Relaxed structures: R-3 Pd20Te7(11-20) on P63/mmc Ru(10-11)

1 cell of Pd20Te7(11-20) on 6 of Ru(10-11), with [1-10-1] along [1-210]; the film is strained by +3.8% and −1.7% in the plane and −1.1% along its normal. The learned potential PET-MAD placed the film on the substrate, for up to three pairs of terminations. DFT then relaxed up to 6 Å on each side of the interface, with the rest of the substrate held and the rest of the film rigid, and the same atoms of each slab alone.

The interface (40 Pd, 72 Ru and 14 Te atoms), relaxed in r2SCAN+rVV10:
126
Lattice="-8.0975 0 0 -2.6992 -9.7305 0 0 0 35.84" pbc="T T F"
Ru -8.099 -5.038 6.53
Ru -5.4 -5.038 6.53
Ru -2.7 -5.038 6.53
Ru -6.749 -0.173 6.53
Ru -4.05 -0.173 6.53
Ru -1.351 -0.173 6.53
Ru -9.447 -7.259 6.814
Ru -6.748 -7.259 6.814
Ru -4.049 -7.259 6.814
Ru -8.098 -2.393 6.814
Ru -5.398 -2.393 6.814
Ru -2.699 -2.393 6.814
Ru -8.1 -8.813 8.486
Ru -5.4 -8.813 8.486
Ru -2.701 -8.813 8.486
Ru -6.75 -3.947 8.486
Ru -4.051 -3.947 8.486
Ru -1.352 -3.947 8.486
Ru -8.098 -6.187 8.79
Ru -5.399 -6.187 8.79
Ru -2.7 -6.187 8.79
Ru -6.748 -1.321 8.79
Ru -4.049 -1.321 8.79
Ru -1.35 -1.321 8.79
Ru -9.448 -7.674 10.54
Ru -6.749 -7.674 10.54
Ru -4.049 -7.674 10.54
Ru -8.098 -2.808 10.54
Ru -5.399 -2.808 10.54
Ru -2.7 -2.808 10.54
Ru -9.448 -5.054 10.877
Ru -6.748 -5.054 10.877
Ru -4.049 -5.054 10.877
Ru -8.098 -0.189 10.877
Ru -5.399 -0.189 10.877
Ru -2.7 -0.189 10.877
Ru -8.099 -6.545 12.579
Ru -5.397 -6.546 12.578
Ru -2.7 -6.543 12.579
Ru -6.745 -1.682 12.57
Ru -4.05 -1.677 12.577
Ru -1.348 -1.675 12.58
Ru -9.452 -8.801 12.904
Ru -6.752 -8.799 12.909
Ru -4.053 -8.803 12.904
Ru -8.1 -3.938 12.908
Ru -5.4 -3.933 12.903
Ru -2.704 -3.929 12.906
Ru -9.45 -5.386 14.65
Ru -6.752 -5.4 14.633
Ru -4.053 -5.397 14.642
Ru -8.098 -0.532 14.642
Ru -5.405 -0.528 14.643
Ru -2.696 -0.532 14.647
Ru -8.116 -7.64 14.981
Ru -5.407 -7.645 14.977
Ru -2.702 -7.644 14.979
Ru -6.739 -2.797 14.957
Ru -4.058 -2.78 14.976
Ru -1.343 -2.781 14.98
Ru -6.758 -9.196 16.623
Ru -4.042 -9.151 16.637
Ru -5.413 -4.287 16.642
Ru -2.701 -4.299 16.647
Ru -9.445 -9.18 16.652
Ru -8.091 -4.31 16.654
Ru -6.754 -6.515 16.936
Ru -8.072 -1.709 16.925
Ru -9.451 -6.529 16.956
Ru -4.062 -6.527 16.956
Ru -5.391 -1.685 16.963
Ru -2.715 -1.697 16.959
Pd -5.458 -8.033 18.739
Te -8.147 -8.253 18.847
Pd -1.35 -3.327 18.826
Pd -4.06 -3.197 18.834
Pd -6.747 -3.091 18.822
Pd -2.741 -8.052 18.934
Te -1.156 -0.737 19.031
Pd -5.423 -5.445 19.098
Pd -3.987 -0.651 19.192
Pd -8.134 -5.651 19.262
Te -2.823 -5.495 19.413
Pd -6.709 -0.625 20.063
Pd -4.498 -9.028 21.057
Pd -6.344 -6.892 21.147
Te -7.087 -4.214 21.245
Pd -9.136 -7.549 21.336
Pd -0.639 -2.122 21.46
Te -3.41 -2.272 21.552
Pd -7.278 -9.658 21.801
Pd -1.679 -4.795 21.758
Pd -4.534 -4.673 21.785
Te -10.303 -9.569 22.586
Pd -3.555 -7.139 22.712
Pd -6.071 -2.09 22.709
Te -6.144 -7.964 23.419
Pd -7.727 -5.829 23.357
Pd -2.07 -0.656 23.431
Pd -8.942 -3.134 24.11
Pd -3.775 -2.986 24.138
Te -2.272 -5.547 24.296
Pd -9.323 -7.941 24.598
Pd -5.02 -5.584 24.586
Pd -4.604 -0.273 24.682
Te -6.466 -3.494 24.993
Pd -7.487 -0.869 25.057
Pd -4.089 -8.264 25.295
Pd -6.691 -7.407 25.854
Te -2.218 -1.527 25.923
Pd -8.392 -5.342 26.009
Pd -3.028 -4.366 26.4
Pd -4.935 -2.249 26.711
Te -8.823 -9.173 27.013
Pd -8.209 -2.785 27.049
Pd -2.231 -7.024 27.225
Pd -5.911 -4.875 27.396
Pd -3.401 -9.717 27.525
Pd -6.265 -9.667 27.586
Te -4.849 -7.368 27.873
Pd -7.624 -7.072 28.309
Pd -2.541 -2.531 28.433
Te -9.005 -4.831 28.604
Pd -6.701 -1.308 28.676
Pd -3.523 -5.248 28.88
Te -4.941 -3.1 29.322

The strained slab of R-3 Pd20Te7(11-20) alone (40 Pd and 14 Te atoms), relaxed in r2SCAN+rVV10:
54
Lattice="-8.0975 0 0 -2.6992 -9.7305 0 0 0 24" pbc="T T F"
Te -0.907 -0.491 6.54
Pd -5.186 -7.813 6.798
Pd -6.118 -5.139 6.964
Pd -7.878 -2.864 7.048
Te -7.785 -8.22 7.261
Pd -2.419 -7.872 7.273
Te -3.601 -5.604 7.317
Pd -3.465 -0.69 7.301
Pd -8.797 -5.635 7.534
Pd -2.393 -3.323 7.512
Pd -5.221 -2.737 8.096
Pd -6.721 -0.488 8.14
Pd -4.211 -9.202 8.961
Pd -6.326 -6.907 9.144
Te -7.187 -4.242 9.203
Pd -8.652 -2.084 9.615
Pd -9.096 -7.469 9.705
Pd -4.47 -4.898 9.746
Te -3.27 -2.227 9.724
Pd -7.184 -9.6 9.787
Pd -1.728 -4.698 9.979
Te -10.261 -9.585 10.676
Pd -3.573 -7.242 10.82
Pd -5.995 -2.027 10.828
Te -6.116 -7.937 11.501
Pd -7.615 -5.744 11.454
Pd -2.016 -0.543 11.516
Pd -8.914 -3.108 12.192
Pd -3.748 -2.959 12.219
Te -2.244 -5.52 12.377
Pd -9.296 -7.914 12.68
Pd -4.992 -5.557 12.668
Pd -4.577 -0.246 12.764
Te -6.439 -3.467 13.074
Pd -7.46 -0.842 13.138
Pd -4.062 -8.238 13.377
Pd -6.664 -7.38 13.935
Te -2.191 -1.501 14.004
Pd -8.365 -5.315 14.09
Pd -3.001 -4.34 14.482
Pd -4.907 -2.223 14.793
Te -8.796 -9.146 15.094
Pd -8.181 -2.758 15.13
Pd -2.204 -6.997 15.306
Pd -5.884 -4.849 15.478
Pd -3.374 -9.691 15.606
Pd -6.238 -9.64 15.667
Te -4.821 -7.341 15.954
Pd -7.597 -7.045 16.39
Pd -2.514 -2.504 16.515
Te -8.978 -4.804 16.685
Pd -6.674 -1.281 16.757
Pd -3.496 -5.221 16.961
Te -4.914 -3.074 17.403

The interface (40 Pd, 72 Ru and 14 Te atoms), relaxed in r2SCAN+rVV10:
126
Lattice="-8.0975 0 0 -2.6992 -9.7305 0 0 0 35.84" pbc="T T F"
Ru -8.099 -5.038 6.543
Ru -5.4 -5.038 6.543
Ru -2.7 -5.038 6.543
Ru -6.749 -0.173 6.543
Ru -4.05 -0.173 6.543
Ru -1.351 -0.173 6.543
Ru -9.447 -7.259 6.827
Ru -6.748 -7.259 6.827
Ru -4.049 -7.259 6.827
Ru -8.098 -2.393 6.827
Ru -5.398 -2.393 6.827
Ru -2.699 -2.393 6.827
Ru -8.1 -8.813 8.499
Ru -5.4 -8.813 8.499
Ru -2.701 -8.813 8.499
Ru -6.75 -3.947 8.499
Ru -4.051 -3.947 8.499
Ru -1.352 -3.947 8.499
Ru -8.098 -6.187 8.803
Ru -5.399 -6.187 8.803
Ru -2.7 -6.187 8.803
Ru -6.748 -1.321 8.803
Ru -4.049 -1.321 8.803
Ru -1.35 -1.321 8.803
Ru -9.448 -7.674 10.552
Ru -6.749 -7.674 10.552
Ru -4.049 -7.674 10.552
Ru -8.098 -2.808 10.552
Ru -5.399 -2.808 10.552
Ru -2.7 -2.808 10.552
Ru -9.448 -5.054 10.889
Ru -6.748 -5.054 10.889
Ru -4.049 -5.054 10.889
Ru -8.098 -0.189 10.889
Ru -5.399 -0.189 10.889
Ru -2.7 -0.189 10.889
Ru -8.097 -6.551 12.583
Ru -5.399 -6.546 12.59
Ru -2.697 -6.549 12.588
Ru -6.747 -1.676 12.595
Ru -4.046 -1.68 12.59
Ru -1.347 -1.674 12.596
Ru -9.452 -8.806 12.916
Ru -6.748 -8.803 12.921
Ru -4.053 -8.802 12.922
Ru -8.1 -3.937 12.918
Ru -5.395 -3.936 12.916
Ru -2.704 -3.929 12.912
Ru -9.451 -5.395 14.632
Ru -6.746 -5.386 14.647
Ru -4.051 -5.406 14.645
Ru -5.394 -0.55 14.66
Ru -8.099 -0.528 14.674
Ru -2.702 -0.532 14.684
Ru -8.091 -7.659 14.986
Ru -5.396 -7.652 14.999
Ru -2.71 -7.649 14.976
Ru -6.746 -2.792 14.995
Ru -4.041 -2.799 14.975
Ru -1.353 -2.787 14.983
Ru -9.44 -9.142 16.646
Ru -5.394 -4.323 16.648
Ru -6.752 -9.2 16.664
Ru -4.048 -9.163 16.67
Ru -8.104 -4.323 16.657
Ru -2.703 -4.301 16.658
Ru -9.412 -6.508 16.903
Ru -6.798 -6.534 16.954
Ru -4.051 -6.513 16.96
Ru -8.129 -1.695 16.955
Ru -5.356 -1.715 16.951
Ru -2.687 -1.724 17.003
Pd -6.768 -3.199 18.732
Pd -2.529 -7.772 18.832
Pd -4.013 -3.367 18.838
Pd -1.346 -3.26 18.844
Te -5.622 -8.122 18.872
Te -6.673 -0.51 19.027
Pd -1.352 -0.581 19.138
Pd -8.167 -5.674 19.158
Pd -5.445 -5.573 19.178
Pd -4.052 -0.749 19.304
Te -2.485 -5.38 20.091
Pd -8.05 -8.163 20.29
Pd -4.192 -7.223 21.037
Pd -10.613 -9.334 21.201
Te -6.02 -3.659 21.153
Pd -6.819 -6.176 21.641
Te -1.66 -1.568 21.634
Pd -8.813 -4.095 21.799
Pd -4.23 -1.942 22.119
Pd -5.768 -9.123 22.295
Pd -9.629 -6.83 22.357
Pd -3.682 -4.692 22.411
Te -8.405 -9.403 22.613
Pd -7.3 -1.86 22.82
Te -4.826 -6.814 23.541
Pd -3.231 -8.893 23.748
Pd -6.242 -4.38 23.697
Pd -7.365 -7.519 24.138
Pd -2.314 -3.047 24.159
Te -8.791 -5.12 24.33
Pd -3.488 -0.345 24.966
Te -5.057 -2.641 25.233
Pd -6.405 -0.209 25.151
Pd -9.91 -7.184 25.52
Pd -7.748 -2.787 25.463
Pd -3.979 -5.095 25.564
Te -1.009 -0.631 25.899
Pd -4.669 -7.788 25.956
Pd -6.845 -5.436 26.243
Te -7.475 -8.361 26.738
Pd -1.439 -4.565 26.695
Pd -3.148 -2.502 26.888
Pd -6.061 -1.838 27.586
Pd -10.452 -9.016 27.654
Pd -5.356 -9.671 27.964
Te -3.382 -6.462 28.022
Pd -0.679 -2.051 28.11
Pd -4.971 -4.3 28.216
Pd -8.832 -6.738 28.305
Pd -5.974 -6.932 28.402
Te -7.603 -4.367 28.664
Pd -8.008 -9.366 29.002
Pd -2.32 -4.143 29.168
Te -3.886 -1.935 29.351

The strained slab of R-3 Pd20Te7(11-20) alone (40 Pd and 14 Te atoms), relaxed in r2SCAN+rVV10:
54
Lattice="-8.0975 0 0 -2.6992 -9.7305 0 0 0 24" pbc="T T F"
Te -7.096 -0.285 6.602
Pd -3.126 -7.666 6.854
Pd -5.603 -2.556 6.902
Te -5.975 -7.523 7.348
Te -1.936 -5.157 7.376
Pd -7.418 -4.898 7.387
Pd -4.593 -5.199 7.602
Pd -2.124 -0.108 7.808
Pd -8.658 -7.381 7.893
Pd -8.265 -2.273 7.959
Pd -3.123 -2.85 8.244
Pd -4.908 -0.213 8.19
Pd -10.451 -9.363 9.033
Te -6.007 -3.573 9.17
Pd -4.054 -7.284 9.319
Pd -6.752 -6.282 9.703
Pd -9.11 -4.278 9.815
Te -1.765 -1.52 10.034
Pd -5.865 -9.083 10.403
Pd -3.728 -4.678 10.407
Pd -9.659 -6.904 10.543
Te -8.514 -9.318 10.663
Pd -4.441 -1.939 10.734
Pd -7.343 -1.871 10.865
Pd -3.238 -8.956 11.715
Te -4.809 -6.753 11.664
Pd -6.229 -4.402 11.769
Pd -7.352 -7.541 12.21
Pd -2.301 -3.069 12.232
Te -8.779 -5.143 12.403
Pd -3.475 -0.367 13.038
Pd -6.392 -0.232 13.223
Te -5.044 -2.663 13.306
Pd -7.735 -2.809 13.536
Pd -9.897 -7.206 13.592
Pd -3.966 -5.117 13.636
Pd -4.656 -7.811 14.028
Te -0.996 -0.654 13.971
Pd -6.832 -5.458 14.315
Te -7.462 -8.383 14.81
Pd -1.426 -4.588 14.767
Pd -3.135 -2.524 14.96
Pd -10.439 -9.038 15.727
Pd -6.048 -1.86 15.658
Pd -5.343 -9.693 16.036
Te -3.37 -6.484 16.094
Pd -0.667 -2.074 16.182
Pd -4.958 -4.323 16.288
Pd -8.819 -6.761 16.377
Pd -5.962 -6.954 16.474
Te -7.59 -4.389 16.737
Pd -7.995 -9.388 17.074
Pd -2.307 -4.165 17.24
Te -3.873 -1.957 17.423

The interface (40 Pd, 72 Ru and 14 Te atoms), relaxed in r2SCAN+rVV10:
126
Lattice="-8.0975 0 0 -2.6992 -9.7305 0 0 0 35.84" pbc="T T F"
Ru -8.099 -5.038 6.592
Ru -5.4 -5.038 6.592
Ru -2.7 -5.038 6.592
Ru -6.749 -0.173 6.592
Ru -4.05 -0.173 6.592
Ru -1.351 -0.173 6.592
Ru -9.447 -7.259 6.876
Ru -6.748 -7.259 6.876
Ru -4.049 -7.259 6.876
Ru -8.098 -2.393 6.876
Ru -5.398 -2.393 6.876
Ru -2.699 -2.393 6.876
Ru -8.1 -8.813 8.548
Ru -5.4 -8.813 8.548
Ru -2.701 -8.813 8.548
Ru -6.75 -3.947 8.548
Ru -4.051 -3.947 8.548
Ru -1.352 -3.947 8.548
Ru -8.098 -6.187 8.852
Ru -5.399 -6.187 8.852
Ru -2.7 -6.187 8.852
Ru -6.748 -1.321 8.852
Ru -4.049 -1.321 8.852
Ru -1.35 -1.321 8.852
Ru -9.448 -7.674 10.601
Ru -6.749 -7.674 10.601
Ru -4.049 -7.674 10.601
Ru -8.098 -2.808 10.601
Ru -5.399 -2.808 10.601
Ru -2.7 -2.808 10.601
Ru -9.448 -5.054 10.938
Ru -6.748 -5.054 10.938
Ru -4.049 -5.054 10.938
Ru -8.098 -0.189 10.938
Ru -5.399 -0.189 10.938
Ru -2.7 -0.189 10.938
Ru -8.095 -6.552 12.634
Ru -5.397 -6.547 12.643
Ru -2.696 -6.549 12.638
Ru -6.747 -1.681 12.643
Ru -4.047 -1.684 12.636
Ru -1.352 -1.686 12.642
Ru -9.447 -8.807 12.968
Ru -6.749 -8.803 12.961
Ru -4.055 -8.809 12.967
Ru -8.098 -3.934 12.964
Ru -5.406 -3.934 12.964
Ru -2.703 -3.941 12.97
Ru -9.44 -5.405 14.704
Ru -6.76 -5.404 14.718
Ru -4.051 -5.396 14.711
Ru -8.102 -0.536 14.696
Ru -5.402 -0.536 14.714
Ru -2.696 -0.531 14.708
Ru -8.088 -7.664 15.032
Ru -5.409 -7.671 15.029
Ru -2.7 -7.667 15.035
Ru -6.754 -2.783 15.045
Ru -4.05 -2.767 15.017
Ru -1.341 -2.781 15.053
Ru -9.466 -9.185 16.69
Ru -6.754 -9.162 16.724
Ru -4.035 -9.171 16.718
Ru -8.098 -4.306 16.695
Ru -5.41 -4.295 16.67
Ru -2.7 -4.312 16.674
Ru -9.468 -6.598 16.986
Ru -6.731 -6.589 17.046
Ru -4.041 -6.595 16.972
Ru -8.091 -1.665 17.048
Ru -5.391 -1.667 17.025
Ru -2.733 -1.689 17.025
Pd -8.174 -8.061 18.799
Pd -4.093 -3.329 18.825
Pd -5.267 -8.023 18.892
Te -2.733 -5.672 19.017
Te -6.773 -4.667 18.964
Pd -2.686 -9.277 19.113
Pd -3.936 -0.593 19.223
Pd -6.642 -2.064 19.381
Te -1.512 -1.737 19.385
Pd -9.215 -4.168 20.456
Pd -6.905 -6.558 20.718
Te -8.703 -9.72 20.896
Pd -9.782 -7.126 20.981
Pd -4.25 -5.148 21.103
Pd -4.438 -2.306 21.276
Te -4.67 -7.785 21.624
Pd -6.781 -3.792 21.743
Pd -8.298 -1.444 21.662
Pd -2.777 -0.454 22.325
Pd -7.61 -8.242 22.75
Te -8.584 -5.543 22.806
Pd -1.98 -3.327 22.987
Pd -2.545 -8.727 23.113
Pd -5.952 -1.154 23.347
Te -4.658 -3.702 23.399
Pd -5.978 -6.06 23.489
Pd -3.115 -5.971 23.543
Te -0.9 -1.2 24.284
Pd -5.028 -8.529 24.473
Pd -7.379 -3.272 24.46
Pd -3.459 -1.94 24.935
Pd -9.144 -7.044 25.018
Te -7.62 -9.251 25.116
Pd -5.154 -4.315 25.866
Pd -2.366 -4.334 25.894
Pd -2.57 -9.217 26.005
Te -3.734 -6.837 26.06
Pd -6.487 -6.992 26.245
Pd -5.997 -1.563 26.24
Te -7.908 -4.839 26.56
Pd -0.769 -2.137 26.671
Pd -5.756 -9.726 26.89
Pd -8.489 -8.599 27.664
Pd -1.964 -6.405 27.87
Te -3.663 -3.466 28.228
Pd -6.459 -3.457 28.304
Pd -3.704 -8.474 28.445
Pd -4.753 -5.871 28.358
Te -7.464 -0.877 28.615
Pd -1.099 -3.955 28.73
Pd -7.456 -6.195 28.768
Pd -4.781 -1.19 28.798
Pd -1.999 -1.338 29.014
Te -6.218 -8.501 29.277

The strained slab of R-3 Pd20Te7(11-20) alone (40 Pd and 14 Te atoms), relaxed in r2SCAN+rVV10:
54
Lattice="-8.0975 0 0 -2.6992 -9.7305 0 0 0 24" pbc="T T F"
Te -1.97 -6.105 6.59
Pd -3.376 -3.953 6.977
Pd -8.326 -7.865 7.235
Pd -4.365 -6.72 7.405
Te -5.972 -4.342 7.364
Pd -7.438 -2.159 7.595
Te -2.092 -1.778 7.945
Pd -3.357 -9.257 8.272
Pd -6.227 -9.182 8.311
Pd -9.231 -4.284 8.556
Pd -4.7 -2.145 8.608
Pd -6.776 -6.416 8.862
Te -6.214 -0.037 8.869
Pd -2.051 -6.895 9.159
Pd -4.046 -4.886 9.455
Pd -6.691 -3.801 9.903
Te -4.718 -7.703 9.971
Pd -8.43 -1.736 10.026
Pd -2.945 -0.838 10.602
Pd -7.576 -8.331 10.852
Te -8.578 -5.705 10.855
Pd -10.46 -8.88 11.221
Pd -1.94 -3.614 11.324
Pd -5.773 -1.27 11.288
Te -4.675 -3.653 11.581
Pd -3.177 -6.15 11.755
Pd -6.081 -6.005 11.793
Te -0.883 -1.252 12.449
Pd -5.011 -8.582 12.638
Pd -7.362 -3.325 12.625
Pd -3.442 -1.992 13.1
Pd -9.127 -7.097 13.183
Te -7.603 -9.304 13.28
Pd -5.137 -4.368 14.031
Pd -2.349 -4.387 14.059
Pd -10.65 -9.27 14.17
Te -3.717 -6.889 14.225
Pd -6.47 -7.044 14.41
Pd -5.98 -1.616 14.405
Te -7.891 -4.892 14.725
Pd -0.752 -2.19 14.836
Pd -3.04 -0.048 15.055
Pd -8.472 -8.652 15.829
Pd -1.947 -6.457 16.035
Te -3.646 -3.518 16.393
Pd -4.736 -5.923 16.523
Pd -6.442 -3.509 16.469
Pd -3.687 -8.526 16.61
Te -7.447 -0.929 16.78
Pd -7.439 -6.247 16.933
Pd -9.179 -4.008 16.895
Pd -4.764 -1.243 16.963
Pd -1.982 -1.39 17.179
Te -6.201 -8.554 17.442
